Relaxed crystal structures

Li2ZnGeO4 (I-4m2), relaxed in r2SCAN:
{"group": "I-4m2", "cell": {"a": 3.986, "c": 8.925}, "sites": [["Ge", "2a", 0, 0, 0], ["Zn", "2c", 0, 0.5, 0.25], ["Li", "2b", 0, 0, 0.5], ["Li", "2d", 0, 0.5, 0.75], ["O", "4e", 0, 0, 0.2039], ["O", "4f", 0, 0.5, 0.0051]]}

Li2CdGeO4 (I-4), relaxed in r2SCAN:
{"group": "I-4", "cell": {"a": 4.552, "c": 9.162}, "sites": [["Ge", "2a", 0, 0, 0], ["Cd", "2c", 0, 0.5, 0.25], ["Li", "2b", 0, 0, 0.5], ["Li", "2d", 0, 0.5, 0.75], ["O", "8g", 0.2453, 0.2053, 0.1094]]}

Tl2ZnGeO4 (I-4), relaxed in r2SCAN:
{"group": "I-4", "cell": {"a": 5.746, "c": 7.798}, "sites": [["Ge", "2a", 0, 0, 0], ["Zn", "2c", 0, 0.5, 0.25], ["Tl", "2b", 0, 0, 0.5], ["Tl", "2d", 0, 0.5, 0.75], ["O", "8g", 0.1154, 0.2287, 0.1243]]}

Li2CdGeO4 (Pmn21), relaxed in PBE:
{"group": "Pmn2_1", "cell": {"a": 6.684, "b": 5.558, "c": 5.222}, "sites": [["Li", "4b", 0.2501, 0.169, 0], ["Cd", "2a", 0, 0.3242, 0.5036], ["Ge", "2a", 0, 0.6847, 0.9945], ["O", "2a", 0, 0.3707, 0.0762], ["O", "2a", 0, 0.7034, 0.6533], ["O", "4b", 0.2138, 0.8352, 0.1219]]}
